Relaxed structures from a DFT study of interstitial H in amorphous In-Ga-Zn oxide (In:Ga:Zn = 5:1:3)

They can include metastable forms and reference structures, such as a clean host or a free molecule. Learned potentials proposed many of the starting structures, and made any amorphous part.

A periodic cell (Ga8HIn40O96Zn24, charge -1), relaxed in r2SCAN:
169
Lattice="12.9606 0 0 0 12.9606 0 0 0 12.9606" pbc="T T T"
O 10.445 2.277 0.106
O 2.123 4.76 0.44
In 2.267 6.927 0.383
Zn 8.035 11.753 0.487
In 11.469 0.457 0.653
In 6.726 3.901 0.652
O 4.482 10.284 0.654
Zn 11.207 3.961 0.752
O 4.867 5.01 0.824
O 6.668 7.641 0.808
O 8.972 9.939 0.787
O 0.488 0.975 0.898
Ga 3.728 3.504 0.905
O 10.522 5.804 1.056
O 6.449 12.678 1.232
Zn 0.869 11.809 1.344
O 9.8 12.372 1.421
O 5.332 2.426 1.454
O 2.738 12.528 1.464
O 11.679 9.022 1.585
O 0.667 6.719 1.736
Zn 3.016 9.483 1.741
Ga 10.451 10.546 1.869
Zn 11.721 7.047 2.003
O 12.447 3.602 2.147
O 3.511 7.493 2.053
Zn 1.871 1.31 2.249
Zn 5.31 11.313 2.208
In 1.148 4.705 2.307
In 5.447 6.379 2.299
In 7.861 8.735 2.278
O 7.313 4.969 2.373
O 2.76 3.092 2.498
Zn 9.246 5.512 2.513
O 1.466 10.363 2.62
O 8.039 2.054 2.712
O 11.983 11.353 2.745
Zn 9.373 0.749 2.854
In 6.199 1.075 2.95
O 11.24 1.255 3.068
O 6.736 10.312 3.164
O 9.491 9.894 3.344
O 8.85 7.18 3.422
O 3.986 10.18 3.381
In 12.804 9.408 3.523
Ga 11.598 2.96 3.639
O 4.632 12.863 3.595
O 6.233 7.667 3.729
In 2.721 11.851 3.723
Zn 7.566 3.59 3.788
O 10.176 4.183 3.786
O 1.179 0.453 3.896
In 2.661 7.13 3.936
O 11.688 7.521 3.941
O 4.349 5.593 4.097
O 1.488 5.424 4.184
In 4.007 3.546 4.27
In 11.729 12.544 4.377
O 5.866 2.638 4.507
In 8.162 11.063 4.54
O 9.629 12.585 4.601
In 5.322 9.328 4.681
O 1.145 8.247 4.84
In 10.016 8.43 4.841
O 7.048 12.875 4.784
O 12.732 2.882 5.099
In 7.536 6.765 5.166
O 11.54 9.969 5.263
O 2.435 2.876 5.404
Ga 0.942 1.445 5.467
O 7.667 4.607 5.454
O 3.818 8.048 5.523
O 8.033 9.108 5.495
Zn 12.649 7.05 5.601
Zn 8.569 0.847 5.691
O 3.091 12.236 5.741
In 5.125 12.645 5.729
In 9.865 4.53 5.81
In 1.088 4.441 5.967
O 12.531 0.156 6.159
O 9.476 6.733 6.193
O 9.398 2.442 6.251
O 5.631 10.617 6.346
O 12.152 5.348 6.371
In 4.417 6.13 6.363
O 4.582 4.069 6.621
In 6.45 3.104 6.669
O 1.164 10.472 6.669
O 2.314 6.211 6.826
O 6.255 6.952 6.797
In 2.094 8.557 6.801
Ga 12.395 9.938 6.885
H 7.636 0.771 7.122
O 5.134 1.316 7.124
O 1.73 1.356 7.19
Zn 3.462 2.427 7.152
Zn 7.252 9.688 7.174
O 12.865 8.175 7.378
In 1.87 12.205 7.468
O 8.714 10.864 7.592
O 9.95 4.495 7.887
Zn 11.628 12.908 7.914
Zn 8.034 12.552 8.139
O 1.105 4.093 8.19
O 11.553 10.924 8.157
In 9.441 2.443 8.395
In 12.001 4.607 8.389
In 9.528 6.544 8.371
O 3.137 8.999 8.524
O 7.317 2.929 8.557
O 3.554 12.029 8.641
O 10.327 8.43 8.686
In 4.736 10.357 8.732
O 9.851 0.361 8.755
O 6.427 9.172 8.81
Ga 9.95 10.211 8.754
O 11.811 2.581 8.94
In 2.296 5.764 8.887
In 6.264 7.144 8.919
O 4.37 6.27 9.042
O 0.391 12.91 9
In 1.053 2.021 9.072
O 6.374 12.176 9.111
In 4.789 0.607 9.234
O 3.349 2.155 9.242
O 7.844 5.895 9.351
O 11.258 6.102 9.639
In 12.308 8.073 9.562
O 1.241 7.215 9.881
In 7.426 4.005 10.409
O 9.373 2.899 10.504
O 0.423 9.852 10.506
O 9.885 10.622 10.537
In 2.379 8.866 10.566
Zn 9.875 12.553 10.618
O 2.704 4.866 10.739
Zn 3.824 3.201 10.785
In 0.109 11.916 10.836
Ga 4.456 5.941 10.943
O 4.082 10.121 10.886
O 5.396 4.354 10.966
Zn 6.75 11.903 10.99
O 0.714 2.512 11.09
In 11.46 2.55 11.06
O 6.079 7.208 11.122
O 5.064 0.039 11.415
O 11.507 0.401 11.37
O 1.963 12.574 11.504
O 9.059 7.582 11.748
O 11.947 7.815 11.664
Zn 1.079 4.34 11.762
In 10.686 6.233 11.824
O 3.639 7.37 11.827
Zn 8.887 9.524 11.777
O 8.343 12.851 11.774
O 12.003 4.505 11.931
O 7.021 10.242 11.901
Zn 8.771 1.764 12.119
O 7 2.458 12.136
In 5.375 8.969 12.19
O 7.969 5.04 12.297
Ga 7.504 6.8 12.251
Zn 1.708 1.331 12.35
In 3.606 11.751 12.372
O 3.384 2.34 12.483
In 12.752 9.321 12.724
Zn 5.69 1.147 12.88
O 1.839 8.984 12.898
O 12.498 11.385 12.915

A periodic cell (Ga8HIn40O96Zn24, charge -1), relaxed in HSE06:
169
Lattice="12.9606 0 0 0 12.9606 0 0 0 12.9606" pbc="T T T"
O 10.498 2.236 0.07
In 2.262 6.921 0.433
In 11.47 0.387 0.535
O 2.087 4.774 0.451
Zn 8.082 11.805 0.528
In 6.676 3.944 0.598
O 4.464 10.303 0.645
Zn 11.251 3.915 0.761
O 6.671 7.658 0.793
O 8.989 9.981 0.789
O 0.447 0.956 0.925
Ga 3.697 3.518 0.896
O 4.825 5.034 0.857
O 10.548 5.769 1.074
O 6.457 12.706 1.195
O 5.316 2.453 1.382
Zn 0.851 11.819 1.363
O 9.838 12.407 1.449
O 2.726 12.536 1.42
O 11.676 9.034 1.597
Zn 2.99 9.505 1.725
O 0.665 6.707 1.778
Ga 10.45 10.562 1.911
Zn 11.721 7.058 2.025
O 3.502 7.513 2.084
O 12.441 3.585 2.209
In 7.891 8.743 2.242
Zn 5.298 11.355 2.171
Zn 1.886 1.302 2.255
In 1.132 4.7 2.323
O 7.3 5.008 2.298
In 5.448 6.393 2.302
O 2.754 3.107 2.496
Zn 9.236 5.516 2.512
O 8.033 2.108 2.645
O 1.458 10.393 2.642
O 11.97 11.35 2.798
Zn 9.368 0.804 2.87
In 6.182 1.13 2.875
O 6.727 10.289 3.045
O 11.187 1.261 3.296
O 3.973 10.219 3.332
O 8.877 7.21 3.39
O 9.453 9.936 3.361
In 12.824 9.426 3.544
O 4.585 12.928 3.527
Ga 11.61 2.971 3.721
Zn 7.471 3.634 3.719
O 6.24 7.68 3.707
In 2.734 11.86 3.746
O 1.292 0.482 3.943
O 10.185 4.187 3.853
In 2.659 7.135 3.959
O 11.706 7.57 3.974
O 4.353 5.617 4.105
O 1.536 5.412 4.181
In 3.989 3.575 4.259
O 5.828 2.674 4.433
In 7.988 11.041 4.544
In 11.601 12.456 4.462
O 7.02 0.019 4.577
In 5.287 9.329 4.575
O 9.534 12.504 4.665
In 10.035 8.477 4.817
O 1.168 8.263 4.864
O 12.759 2.914 5.167
In 7.553 6.872 5.17
O 7.578 4.746 5.336
O 11.577 10.01 5.286
Ga 0.911 1.442 5.488
O 2.474 2.924 5.452
O 3.837 8.086 5.521
O 8.113 9.036 5.504
In 5.182 12.705 5.617
Zn 8.473 0.771 5.681
Zn 12.656 7.095 5.651
In 9.668 4.554 5.789
O 3.235 12.052 5.768
O 6.05 10.735 5.922
In 1.135 4.473 5.983
O 12.48 0.189 6.151
O 9.499 6.709 6.218
O 8.748 2.539 6.302
In 4.469 6.124 6.314
O 12.259 5.398 6.431
In 6.542 3.092 6.637
O 4.689 4.083 6.636
O 1.189 10.494 6.686
O 2.392 6.224 6.835
O 6.259 6.984 6.803
In 2.127 8.58 6.82
Ga 12.427 9.969 6.916
H 7.5 0.476 7.04
O 5.179 1.311 7.065
Zn 3.525 2.462 7.141
Zn 7.241 9.653 7.146
O 1.781 1.306 7.159
O 12.899 8.216 7.406
In 1.972 12.188 7.461
O 8.72 10.732 7.703
O 9.972 4.392 7.813
Zn 11.661 12.926 7.947
O 1.152 4.068 8.197
O 11.556 10.933 8.181
Zn 8.048 12.433 8.157
In 12.021 4.536 8.34
In 9.303 2.434 8.43
In 9.57 6.489 8.367
O 3.09 9.045 8.58
O 9.816 0.391 8.713
O 7.212 2.897 8.655
O 6.308 9.164 8.722
O 3.61 12.044 8.674
O 10.374 8.364 8.753
Ga 10.004 10.14 8.81
O 11.856 2.532 8.908
In 2.33 5.745 8.88
In 6.258 7.136 8.916
In 1.099 1.995 9.047
In 4.688 10.354 8.969
O 0.449 12.887 8.984
O 4.378 6.28 9.095
In 4.868 0.629 9.176
O 3.411 2.148 9.218
O 6.383 12.152 9.165
O 7.853 5.891 9.312
O 11.265 6.01 9.619
In 12.331 7.991 9.572
O 1.26 7.177 9.875
In 7.393 4.022 10.428
O 9.398 2.92 10.497
O 0.402 9.815 10.532
In 2.34 8.82 10.621
O 9.923 10.61 10.572
Zn 9.869 12.54 10.584
O 2.708 4.867 10.738
Zn 3.815 3.201 10.784
In 0.133 11.88 10.802
In 11.48 2.541 11.014
O 5.385 4.369 11.046
Ga 4.445 5.95 10.972
O 4.021 10.092 10.974
O 0.718 2.496 11.057
O 6.084 7.233 11.114
Zn 6.752 11.918 11.054
O 11.528 0.372 11.297
O 5.051 0.044 11.415
O 1.942 12.557 11.514
O 11.989 7.747 11.675
Zn 1.089 4.32 11.752
In 10.7 6.201 11.845
O 9.092 7.571 11.783
Zn 8.883 9.526 11.794
O 8.374 12.859 11.783
O 11.999 4.473 11.934
O 3.64 7.364 11.881
O 7.005 10.199 11.861
Zn 8.793 1.789 12.115
O 7.029 2.482 12.124
Ga 7.509 6.822 12.235
In 5.37 8.959 12.243
O 7.949 5.061 12.271
Zn 1.668 1.314 12.357
In 3.594 11.793 12.397
O 3.316 2.369 12.479
In 12.714 9.307 12.72
Zn 5.72 1.166 12.841
O 1.791 8.945 12.916
O 12.495 11.372 12.907

A periodic cell (Ga8HIn40O96Zn24, charge -1), relaxed in r2SCAN:
169
Lattice="12.9606 0 0 0 12.9606 0 0 0 12.9606" pbc="T T T"
O 10.445 2.194 0.103
In 11.458 0.302 0.377
O 2.086 4.774 0.421
In 2.235 6.943 0.371
Zn 8.022 11.773 0.406
O 4.521 10.33 0.641
In 6.798 3.862 0.705
Ga 3.704 3.549 0.847
Zn 11.214 3.886 0.771
O 4.884 5.018 0.801
O 6.664 7.757 0.809
O 8.947 9.993 0.84
O 0.422 0.933 0.862
O 10.541 5.757 1.071
O 6.449 12.719 1.146
O 5.248 2.419 1.346
Zn 0.869 11.855 1.345
O 9.793 12.46 1.372
O 2.777 12.628 1.486
O 11.662 9.069 1.584
O 0.642 6.716 1.717
Zn 3.024 9.528 1.711
Ga 10.417 10.597 1.922
Zn 11.706 7.076 1.979
O 3.488 7.534 2.028
Zn 1.815 1.403 2.186
O 7.932 2.522 2.169
O 12.437 3.505 2.196
In 5.435 6.453 2.239
Zn 5.43 11.332 2.224
In 1.105 4.702 2.292
O 7.268 5.196 2.32
Zn 9.268 1.134 2.393
In 7.823 8.85 2.373
O 2.752 3.143 2.465
Zn 9.22 5.61 2.489
O 1.476 10.428 2.593
O 11.959 11.417 2.738
In 6.25 1.193 2.766
O 4.023 10.251 3.318
O 8.854 7.262 3.434
O 9.498 9.97 3.425
O 6.803 10.462 3.389
O 10.858 1.354 3.465
In 12.831 9.441 3.506
H 8.056 0.516 3.642
In 2.832 11.977 3.633
Ga 11.566 3.01 3.734
Zn 7.469 3.773 3.672
O 6.206 7.776 3.683
O 4.968 12.826 3.711
O 1.231 0.534 3.836
O 10.145 4.243 3.811
In 2.655 7.118 3.908
O 11.702 7.519 3.906
O 4.354 5.623 4.056
In 4.048 3.567 4.232
O 1.441 5.445 4.164
O 5.935 2.656 4.359
In 11.646 12.551 4.405
In 5.263 9.378 4.694
O 1.155 8.256 4.813
In 10.058 8.421 4.851
In 8.281 11.044 4.856
Zn 8.716 0.905 5.223
O 12.731 2.893 5.161
In 7.5 6.889 5.158
O 7.579 4.761 5.349
O 11.602 9.902 5.269
O 9.842 12.327 5.338
Ga 0.983 1.465 5.43
O 2.468 2.92 5.366
O 3.802 8.033 5.494
Zn 12.668 7.049 5.561
O 8.052 9.027 5.572
O 3.122 12.279 5.663
In 9.697 4.603 5.771
In 5.167 12.575 5.86
In 1.11 4.459 5.962
O 7.279 12.616 5.98
O 12.646 0.127 6.119
O 9.477 6.735 6.223
O 8.706 2.471 6.255
In 4.451 6.118 6.33
O 12.173 5.372 6.364
O 4.687 4.056 6.522
O 5.488 10.468 6.479
In 6.564 3.046 6.613
O 1.192 10.451 6.684
O 2.354 6.177 6.816
O 6.235 7.031 6.821
In 2.099 8.53 6.787
Ga 12.424 9.916 6.906
O 1.787 1.387 7.146
O 5.172 1.362 7.091
Zn 3.51 2.47 7.115
Zn 7.175 9.547 7.245
O 12.891 8.15 7.387
In 1.87 12.232 7.38
O 8.672 10.659 7.685
O 9.916 4.394 7.796
Zn 7.979 12.436 7.847
Zn 11.582 12.868 7.781
O 1.101 4.078 8.18
O 11.543 10.906 8.157
In 11.979 4.544 8.312
In 9.314 2.419 8.4
In 9.533 6.497 8.378
O 9.711 0.339 8.538
O 3.097 8.953 8.54
O 3.584 12.06 8.543
O 7.221 2.871 8.635
In 4.675 10.326 8.684
O 10.365 8.357 8.759
Ga 9.973 10.132 8.798
O 11.782 2.526 8.868
In 2.299 5.744 8.88
O 6.363 9.15 8.93
O 0.388 12.897 8.916
In 1.051 2.002 9.02
In 6.247 7.116 8.959
O 6.42 12.256 9.014
O 4.363 6.245 9.066
In 4.82 0.643 9.175
O 3.349 2.166 9.201
O 7.837 5.854 9.329
O 11.233 5.992 9.632
In 12.322 7.981 9.572
O 1.244 7.163 9.914
In 7.374 3.998 10.439
Zn 9.802 12.55 10.431
O 9.383 2.899 10.491
O 0.4 9.799 10.493
In 2.371 8.839 10.578
O 9.939 10.614 10.568
Zn 3.802 3.199 10.747
O 2.68 4.856 10.739
In 0.118 11.868 10.718
O 4.065 10.126 10.873
Zn 6.779 11.914 10.871
O 0.685 2.491 11.043
In 11.452 2.551 10.997
O 5.358 4.353 10.973
Ga 4.432 5.936 10.975
O 11.475 0.368 11.176
O 6.08 7.19 11.162
O 5.061 0.037 11.333
O 1.938 12.539 11.504
Zn 1.059 4.324 11.738
O 11.966 7.735 11.687
O 8.363 12.86 11.692
In 10.653 6.186 11.84
O 3.622 7.38 11.83
O 9.061 7.59 11.798
Zn 8.902 9.535 11.808
O 7.05 10.303 11.88
O 11.979 4.455 11.955
Zn 8.754 1.764 12.077
O 6.992 2.477 12.08
In 5.408 9.007 12.162
Zn 1.676 1.313 12.314
O 7.98 5.052 12.307
Ga 7.5 6.813 12.311
In 3.628 11.758 12.33
O 3.318 2.357 12.442
In 12.718 9.313 12.7
Zn 5.632 1.195 12.761
O 12.517 11.389 12.845
O 1.815 9.004 12.892

A periodic cell (Ga8HIn40O96Zn24, charge -1), relaxed in HSE06:
169
Lattice="12.9606 0 0 0 12.9606 0 0 0 12.9606" pbc="T T T"
O 10.469 2.193 0.076
In 11.47 0.304 0.355
O 2.089 4.785 0.424
In 2.251 6.942 0.394
Zn 8.05 11.788 0.412
O 4.507 10.331 0.616
In 6.787 3.857 0.704
Zn 11.232 3.891 0.757
O 4.884 5.003 0.842
O 6.669 7.755 0.816
O 8.951 10.005 0.844
O 0.416 0.932 0.872
Ga 3.705 3.539 0.851
O 10.546 5.764 1.067
O 6.467 12.718 1.155
O 5.247 2.402 1.319
Zn 0.876 11.853 1.355
O 9.829 12.469 1.376
O 2.764 12.629 1.537
O 11.676 9.08 1.579
O 0.653 6.702 1.719
Zn 3.02 9.537 1.715
Ga 10.427 10.595 1.929
Zn 11.723 7.082 1.981
O 3.49 7.535 2.046
Zn 1.813 1.39 2.21
O 7.909 2.519 2.173
O 12.429 3.541 2.212
In 5.442 6.451 2.249
Zn 5.426 11.34 2.219
In 1.113 4.7 2.287
O 7.27 5.195 2.306
Zn 9.264 1.139 2.399
In 7.828 8.844 2.365
O 2.753 3.142 2.465
Zn 9.224 5.611 2.495
O 1.467 10.417 2.613
In 6.228 1.203 2.761
O 11.949 11.403 2.783
O 4.026 10.267 3.31
O 8.837 7.263 3.437
O 9.495 9.951 3.414
O 6.803 10.438 3.368
O 10.849 1.393 3.474
In 12.819 9.449 3.526
H 8.024 0.517 3.631
In 2.828 11.978 3.645
Ga 11.566 3.042 3.75
Zn 7.401 3.786 3.664
O 6.199 7.771 3.693
O 4.982 12.825 3.715
O 10.147 4.264 3.844
O 1.234 0.539 3.868
In 2.651 7.117 3.912
O 11.695 7.526 3.908
O 1.503 5.416 4.149
O 4.364 5.624 4.067
In 4.014 3.585 4.236
O 5.885 2.667 4.341
In 11.628 12.599 4.392
In 5.247 9.374 4.675
O 1.153 8.249 4.811
In 10.046 8.412 4.841
In 8.273 11.033 4.816
Zn 8.681 0.896 5.234
O 12.742 2.919 5.16
In 7.492 6.906 5.167
O 7.539 4.776 5.341
O 11.592 9.85 5.293
O 9.817 12.322 5.279
Ga 0.964 1.478 5.446
O 2.469 2.929 5.393
O 3.79 8.04 5.482
Zn 12.651 7.079 5.581
O 8.064 9.033 5.57
O 3.141 12.263 5.666
In 9.616 4.589 5.774
In 5.176 12.568 5.848
In 1.127 4.478 5.962
O 7.276 12.574 5.971
O 12.602 0.163 6.111
O 9.463 6.722 6.229
O 8.645 2.471 6.262
In 4.453 6.12 6.304
O 12.235 5.399 6.393
O 4.685 4.065 6.54
O 5.474 10.455 6.455
In 6.533 3.054 6.628
O 1.19 10.468 6.678
O 2.377 6.181 6.818
O 6.221 7.019 6.819
In 2.089 8.539 6.771
Ga 12.426 9.928 6.914
O 1.781 1.368 7.149
O 5.177 1.351 7.082
Zn 3.512 2.463 7.121
Zn 7.165 9.575 7.235
O 12.909 8.174 7.403
In 1.897 12.228 7.382
O 8.67 10.646 7.719
O 9.941 4.376 7.772
Zn 7.997 12.428 7.84
Zn 11.597 12.876 7.798
O 1.121 4.078 8.181
O 11.538 10.911 8.16
In 11.997 4.538 8.297
In 9.286 2.433 8.403
In 9.553 6.486 8.376
O 9.715 0.369 8.534
O 3.055 8.95 8.532
O 3.603 12.032 8.542
O 7.221 2.918 8.637
In 4.64 10.279 8.661
O 10.382 8.344 8.761
Ga 9.983 10.115 8.805
O 11.816 2.539 8.876
In 2.306 5.75 8.872
O 6.327 9.137 8.901
O 0.418 12.888 8.925
In 1.056 2.003 9.017
In 6.248 7.109 8.953
O 6.455 12.304 9.023
O 4.361 6.27 9.081
In 4.827 0.62 9.163
O 3.368 2.134 9.205
O 7.849 5.872 9.319
O 11.244 5.982 9.616
In 12.332 7.973 9.568
O 1.243 7.154 9.908
In 7.365 4.015 10.444
Zn 9.816 12.544 10.429
O 9.395 2.907 10.476
O 0.412 9.802 10.499
In 2.361 8.814 10.584
O 9.927 10.608 10.565
Zn 3.798 3.199 10.743
O 2.683 4.858 10.72
In 0.14 11.863 10.722
O 4.055 10.091 10.858
Zn 6.798 11.906 10.865
O 0.686 2.481 11.037
In 11.46 2.553 10.984
O 5.354 4.361 10.969
Ga 4.424 5.938 10.968
O 11.494 0.359 11.167
O 6.083 7.203 11.162
O 5.061 0.024 11.333
O 1.941 12.516 11.539
Zn 1.079 4.308 11.737
O 11.962 7.758 11.673
O 8.378 12.862 11.695
In 10.681 6.2 11.844
O 3.622 7.368 11.843
O 9.07 7.57 11.816
Zn 8.9 9.523 11.815
O 11.978 4.46 11.94
O 7.044 10.286 11.868
Zn 8.766 1.776 12.054
O 7.003 2.486 12.077
In 5.41 9.004 12.152
Zn 1.672 1.304 12.321
O 7.941 5.048 12.306
Ga 7.496 6.812 12.313
In 3.646 11.728 12.279
O 3.288 2.38 12.441
In 12.726 9.316 12.699
Zn 5.681 1.169 12.755
O 12.526 11.385 12.85
O 1.805 8.978 12.889

A periodic cell (Ga8HIn40O96Zn24, charge -1), relaxed in r2SCAN:
169
Lattice="12.9606 0 0 0 12.9606 0 0 0 12.9606" pbc="T T T"
O 10.506 2.218 0.089
In 2.303 6.92 0.337
O 2.062 4.76 0.407
Zn 7.983 11.711 0.415
In 6.561 4.027 0.479
In 11.527 0.356 0.597
O 4.528 10.348 0.59
Zn 11.219 3.932 0.718
O 6.665 7.642 0.755
O 8.921 9.914 0.812
O 0.498 1.001 0.892
Ga 3.627 3.515 0.896
O 4.738 5.057 0.885
O 10.511 5.775 1.032
Zn 1.177 11.901 1.079
O 6.455 12.728 1.21
O 5.285 2.46 1.313
O 9.799 12.343 1.308
O 11.653 9.034 1.55
O 0.663 6.768 1.674
Zn 3.032 9.539 1.672
O 2.835 12.773 1.764
Ga 10.406 10.522 1.897
Zn 11.701 7.06 1.974
O 3.497 7.548 2.01
O 12.398 3.675 2.183
Zn 5.389 11.3 2.228
In 1.104 4.777 2.299
O 7.309 4.901 2.259
In 5.405 6.43 2.287
In 7.83 8.78 2.349
Zn 1.739 1.393 2.374
O 2.689 3.158 2.511
Zn 9.219 5.485 2.497
O 1.467 10.45 2.486
Zn 9.38 0.661 2.695
In 6 1.203 2.827
O 11.891 11.339 2.787
O 11.202 1.301 3.025
O 7.983 1.775 3.338
O 3.994 10.195 3.326
O 6.803 10.424 3.328
O 8.839 7.158 3.39
O 9.479 9.875 3.392
In 12.813 9.484 3.473
O 6.232 7.755 3.635
Ga 11.545 2.992 3.651
In 2.772 11.909 3.724
Zn 7.35 3.663 3.782
O 4.981 12.695 3.775
O 10.067 4.128 3.862
In 2.636 7.201 3.897
O 11.725 7.53 3.9
O 1.079 0.477 3.995
O 4.331 5.702 4.091
O 1.484 5.478 4.179
O 5.688 2.713 4.303
In 3.899 3.683 4.309
In 11.726 12.616 4.348
O 9.588 12.63 4.498
In 5.301 9.363 4.686
O 1.141 8.345 4.785
In 10.052 8.383 4.834
In 8.283 11.019 4.801
O 12.644 2.954 5.135
In 7.505 6.854 5.147
Zn 8.449 1.092 5.221
O 11.537 9.937 5.3
O 2.351 2.958 5.443
O 7.551 4.735 5.4
Ga 0.839 1.505 5.527
O 3.773 8.097 5.487
O 8.022 9.01 5.507
Zn 12.651 7.134 5.609
O 3.15 12.248 5.73
In 9.693 4.637 5.835
In 5.191 12.563 5.887
O 7.321 12.613 5.932
In 1.022 4.526 5.982
O 12.362 0.318 6.165
O 9.49 6.748 6.177
O 12.107 5.432 6.402
In 4.409 6.19 6.371
O 8.552 2.49 6.476
O 5.545 10.479 6.452
O 4.608 4.107 6.58
O 1.161 10.592 6.644
O 6.178 7.141 6.718
In 2.104 8.658 6.75
O 2.314 6.226 6.821
In 6.516 3.191 6.887
Ga 12.414 9.986 6.907
O 5.166 1.414 6.998
Zn 3.47 2.451 7.097
O 1.733 1.343 7.172
Zn 7.251 9.551 7.219
O 0.02 8.229 7.358
O 8.812 10.712 7.422
In 2.014 12.223 7.523
Zn 8.037 12.435 7.826
O 9.799 4.406 7.891
Zn 11.677 12.954 7.942
O 1.022 4.13 8.216
O 11.617 10.999 8.204
In 11.873 4.593 8.36
In 9.368 6.732 8.446
In 9.341 2.345 8.462
O 3.088 9.106 8.5
O 9.751 0.29 8.597
O 6.663 4.758 8.608
O 10.541 8.477 8.566
In 4.786 10.363 8.644
O 3.749 12.168 8.636
H 5.69 4.793 8.737
Ga 10.009 10.204 8.692
In 6.591 7.059 8.838
O 7.004 2.161 8.932
O 11.76 2.527 8.895
In 2.32 5.764 8.864
O 6.429 9.133 8.878
O 6.49 12.104 8.944
In 1.098 2.07 9.034
O 4.453 6.225 9.012
O 0.501 12.932 9.042
In 5.138 0.796 9.104
O 3.42 2.191 9.177
In 12.365 8.046 9.546
O 11.167 6.103 9.612
O 1.279 7.192 9.906
O 9.358 2.851 10.508
In 7.266 3.651 10.457
In 2.405 8.86 10.54
O 0.453 9.846 10.497
O 9.802 10.599 10.466
Zn 9.852 12.526 10.511
O 2.709 4.878 10.717
Zn 3.752 3.183 10.771
O 4.162 10.06 10.806
In 0.142 11.891 10.816
Zn 6.887 11.852 10.795
Ga 4.521 5.946 10.895
In 11.481 2.51 11.026
O 6.178 7.117 11.023
O 0.73 2.479 11.062
O 5.343 4.292 11.198
O 5.203 0.085 11.272
O 11.494 0.352 11.281
Zn 1.067 4.343 11.71
O 9.086 7.571 11.718
O 11.984 7.804 11.656
O 8.365 12.82 11.724
In 10.718 6.222 11.794
O 3.734 7.372 11.813
Zn 8.89 9.509 11.777
O 12.003 4.469 11.889
O 7.029 10.273 11.89
O 1.944 12.406 11.853
O 7.947 5.006 12.134
In 5.432 8.916 12.147
In 3.831 11.704 12.093
Zn 8.845 1.687 12.151
O 7.088 2.401 12.241
Ga 7.546 6.78 12.241
Zn 1.716 1.331 12.359
O 3.342 2.338 12.467
In 12.785 9.317 12.735
Zn 5.711 1.119 12.815
O 1.879 8.967 12.826
O 12.543 11.396 12.902
